Relaxed structures from a DFT study of Be on Ga's site next to interstitial H in GaN (P63mc)

They can include metastable forms, forms that only their symmetry keeps from distorting, and reference structures, such as a clean host or a free molecule. Many lattices were held, and may come from another functional. Learned potentials proposed many of the starting structures, and made any amorphous part.

A supercell with the defect (1 Be, 35 Ga, 1 H and 36 N atoms), relaxed in r2SCAN:
73
Lattice="-7.9599 2.7574 5.1846 7.9599 -2.7574 5.1846 4.7759 8.2721 5.1846" pbc="T T T"
N 0.005 1.833 1.95
Ga -1.588 0.917 2.595
Ga 1.591 0.971 2.645
N 6.37 -1.838 4.542
N -1.624 0.926 4.549
N 4.776 0.919 4.543
N -3.185 3.679 4.546
N 0.004 3.681 4.541
N 3.208 3.7 4.547
N 1.588 0.938 4.581
Ga 4.791 -0.918 5.193
Ga -3.255 1.838 5.168
Ga -0.025 1.846 5.191
Ga 6.378 1.829 5.181
Ga 3.198 1.858 5.191
Ga -1.594 4.593 5.183
Ga 1.602 4.598 5.183
Ga 4.812 4.651 5.169
Ga 3.252 7.35 5.168
H 6.366 7.358 6.355
N 4.785 -0.917 7.141
N -3.193 1.835 7.131
N -0.008 1.842 7.138
N 3.191 1.841 7.139
N 6.369 1.84 7.135
N -4.784 4.591 7.134
N -1.593 4.592 7.138
N 1.593 4.594 7.139
N 4.777 4.603 7.134
N 7.961 4.603 7.134
N 0.001 7.345 7.138
N 3.191 7.35 7.132
N 6.366 7.353 7.366
Ga -1.595 0.923 7.775
Ga 1.592 0.932 7.758
Ga 4.78 0.922 7.782
Ga 7.959 0.921 7.769
Ga -3.187 3.675 7.773
Ga 0.001 3.677 7.783
Ga 3.186 3.676 7.778
Ga 6.37 3.68 7.772
Ga 9.551 3.674 7.777
Ga -4.774 6.434 7.776
Ga -1.59 6.429 7.781
Ga 1.593 6.435 7.776
Ga 4.731 6.408 7.828
Ga 8.003 6.41 7.827
Ga 0.012 9.185 7.759
N 1.592 0.783 9.717
N 0.01 3.647 9.736
N 3.172 3.652 9.733
N 6.376 3.678 9.728
N 9.584 3.681 9.732
N -1.587 6.427 9.731
N 1.57 6.451 9.732
N -3.066 9.256 9.716
N -0.117 9.256 9.717
Be -1.593 10.106 9.733
N 4.758 6.424 9.764
N 7.971 6.43 9.763
Ga 0.036 1.78 10.355
Ga 3.145 1.783 10.354
Ga 1.585 4.599 10.365
Ga 4.769 4.571 10.375
Ga 7.978 4.584 10.375
Ga -0.032 7.408 10.355
Ga 3.163 7.359 10.377
Ga 6.365 7.353 10.372
N 1.593 4.596 12.32
N 4.778 4.586 12.323
N 3.177 7.356 12.325
N 6.368 7.352 12.317
Ga 4.765 6.427 12.942

A supercell with the defect (1 Be, 35 Ga, 1 H and 36 N atoms), relaxed in HSE06:
73
Lattice="-7.9599 2.7574 5.1846 7.9599 -2.7574 5.1846 4.7759 8.2721 5.1846" pbc="T T T"
N 0.006 1.832 1.951
Ga -1.588 0.917 2.594
Ga 1.591 0.97 2.646
N 6.371 -1.838 4.543
N 4.776 0.919 4.544
N -3.185 3.679 4.547
N 0.003 3.681 4.542
N 3.207 3.7 4.547
N -1.623 0.925 4.55
N 1.588 0.938 4.583
Ga 4.791 -0.917 5.193
Ga -3.254 1.839 5.168
Ga -0.025 1.847 5.19
Ga 6.377 1.829 5.181
Ga 3.198 1.858 5.19
Ga -1.595 4.593 5.183
Ga 1.602 4.598 5.182
Ga 4.812 4.65 5.169
Ga 3.252 7.351 5.168
H 6.365 7.358 6.36
N 4.785 -0.917 7.141
N -3.194 1.835 7.133
N -0.008 1.843 7.139
N 3.191 1.842 7.139
N 6.369 1.84 7.136
N -4.785 4.591 7.135
N -1.593 4.592 7.139
N 1.592 4.594 7.14
N 4.777 4.603 7.135
N 7.96 4.604 7.136
N 0.002 7.345 7.139
N 3.192 7.349 7.134
N 6.366 7.353 7.369
Ga -1.594 0.923 7.774
Ga 1.592 0.933 7.756
Ga 4.78 0.921 7.781
Ga 7.959 0.92 7.769
Ga -3.187 3.675 7.773
Ga 0 3.677 7.783
Ga 3.186 3.676 7.777
Ga 6.37 3.68 7.772
Ga 9.551 3.674 7.776
Ga -4.774 6.434 7.775
Ga -1.59 6.429 7.781
Ga 1.593 6.434 7.775
Ga 4.732 6.409 7.829
Ga 8.002 6.41 7.828
Ga 0.013 9.185 7.757
N 1.592 0.788 9.714
N 0.01 3.648 9.736
N 3.172 3.652 9.733
N 6.375 3.678 9.729
N 9.584 3.681 9.733
N -1.587 6.427 9.731
N 1.57 6.451 9.732
N -3.07 9.254 9.714
N -0.113 9.254 9.715
Be -1.593 10.106 9.724
N 4.758 6.424 9.766
N 7.971 6.429 9.764
Ga 0.035 1.78 10.354
Ga 3.147 1.783 10.354
Ga 1.585 4.598 10.365
Ga 4.768 4.571 10.375
Ga 7.978 4.584 10.375
Ga -0.033 7.407 10.354
Ga 3.163 7.359 10.377
Ga 6.365 7.353 10.373
N 1.593 4.596 12.321
N 4.777 4.586 12.323
N 3.177 7.356 12.325
N 6.368 7.352 12.319
Ga 4.765 6.426 12.941

A supercell with the defect (1 Be, 35 Ga, 1 H and 36 N atoms), relaxed in PBEsol:
73
Lattice="-7.9599 2.7574 5.1846 7.9599 -2.7574 5.1846 4.7759 8.2721 5.1846" pbc="T T T"
N 0.005 1.833 1.95
Ga -1.587 0.917 2.595
Ga 1.592 0.969 2.645
N 6.37 -1.838 4.543
N -1.623 0.925 4.55
N 4.776 0.919 4.544
N -3.185 3.679 4.547
N 0.003 3.681 4.542
N 3.207 3.7 4.547
N 1.588 0.938 4.582
Ga 4.791 -0.918 5.193
Ga -3.253 1.838 5.169
Ga -0.025 1.846 5.191
Ga 6.377 1.829 5.182
Ga 3.197 1.858 5.191
Ga -1.595 4.593 5.184
Ga 1.601 4.597 5.183
Ga 4.81 4.649 5.17
Ga 3.25 7.35 5.169
H 6.366 7.359 6.337
N 4.785 -0.917 7.141
N -3.193 1.835 7.131
N -0.008 1.843 7.139
N 3.191 1.842 7.139
N 6.368 1.84 7.136
N -4.784 4.592 7.134
N -1.593 4.592 7.139
N 1.592 4.594 7.139
N 4.777 4.603 7.134
N 7.961 4.603 7.134
N 0.002 7.345 7.139
N 3.191 7.349 7.133
N 6.367 7.354 7.363
Ga -1.595 0.923 7.776
Ga 1.592 0.935 7.758
Ga 4.781 0.922 7.782
Ga 7.96 0.92 7.77
Ga -3.187 3.675 7.773
Ga 0 3.678 7.784
Ga 3.186 3.677 7.778
Ga 6.37 3.68 7.773
Ga 9.551 3.674 7.778
Ga -4.774 6.434 7.776
Ga -1.59 6.429 7.782
Ga 1.593 6.434 7.777
Ga 4.734 6.41 7.828
Ga 8.001 6.411 7.827
Ga 0.015 9.184 7.759
N 1.592 0.788 9.718
N 0.009 3.648 9.736
N 3.173 3.652 9.733
N 6.376 3.678 9.728
N 9.583 3.681 9.733
N -1.587 6.427 9.732
N 1.571 6.45 9.732
N -3.07 9.254 9.717
N -0.113 9.254 9.718
Be -1.593 10.106 9.719
N 4.759 6.425 9.765
N 7.97 6.43 9.764
Ga 0.035 1.781 10.355
Ga 3.146 1.784 10.355
Ga 1.585 4.598 10.366
Ga 4.769 4.572 10.375
Ga 7.977 4.584 10.375
Ga -0.031 7.406 10.355
Ga 3.163 7.358 10.377
Ga 6.365 7.352 10.374
N 1.593 4.596 12.32
N 4.778 4.586 12.323
N 3.177 7.356 12.325
N 6.368 7.352 12.322
Ga 4.763 6.426 12.943

A supercell with the defect (1 Be, 35 Ga, 1 H and 36 N atoms), relaxed in RPBE:
73
Lattice="-7.9599 2.7574 5.1846 7.9599 -2.7574 5.1846 4.7759 8.2721 5.1846" pbc="T T T"
N 0.004 1.833 1.949
Ga -1.588 0.917 2.595
Ga 1.592 0.969 2.641
N 6.369 -1.838 4.543
N 4.775 0.919 4.544
N -3.184 3.68 4.547
N 0.004 3.681 4.542
N 3.209 3.702 4.547
N -1.626 0.926 4.55
N 1.587 0.937 4.579
Ga 4.789 -0.918 5.194
Ga -3.257 1.838 5.168
Ga -0.026 1.845 5.191
Ga 6.378 1.827 5.182
Ga 3.196 1.858 5.191
Ga -1.594 4.593 5.184
Ga 1.602 4.598 5.183
Ga 4.813 4.652 5.17
Ga 3.254 7.35 5.168
H 6.365 7.359 6.328
N 4.784 -0.917 7.143
N -3.193 1.836 7.13
N -0.007 1.842 7.14
N 3.19 1.841 7.14
N 6.368 1.84 7.136
N -4.783 4.592 7.133
N -1.592 4.592 7.139
N 1.593 4.594 7.14
N 4.777 4.602 7.133
N 7.961 4.602 7.133
N 0.002 7.347 7.14
N 3.19 7.35 7.131
N 6.367 7.354 7.345
Ga -1.595 0.924 7.776
Ga 1.592 0.933 7.763
Ga 4.78 0.922 7.782
Ga 7.959 0.92 7.77
Ga -3.187 3.676 7.773
Ga 0.001 3.677 7.784
Ga 3.186 3.676 7.778
Ga 6.37 3.679 7.773
Ga 9.551 3.674 7.778
Ga -4.774 6.434 7.776
Ga -1.589 6.429 7.782
Ga 1.594 6.435 7.777
Ga 4.734 6.41 7.823
Ga 8.001 6.411 7.822
Ga 0.012 9.185 7.765
N 1.592 0.773 9.727
N 0.011 3.644 9.737
N 3.172 3.651 9.734
N 6.377 3.679 9.729
N 9.586 3.682 9.733
N -1.587 6.425 9.732
N 1.569 6.452 9.732
N -3.058 9.26 9.726
N -0.125 9.261 9.727
Be -1.593 10.105 9.729
N 4.759 6.425 9.762
N 7.969 6.431 9.76
Ga 0.037 1.777 10.355
Ga 3.144 1.781 10.354
Ga 1.585 4.599 10.366
Ga 4.768 4.572 10.375
Ga 7.979 4.585 10.375
Ga -0.033 7.41 10.355
Ga 3.163 7.358 10.377
Ga 6.364 7.353 10.374
N 1.593 4.596 12.32
N 4.778 4.587 12.324
N 3.178 7.355 12.326
N 6.368 7.353 12.32
Ga 4.765 6.427 12.948
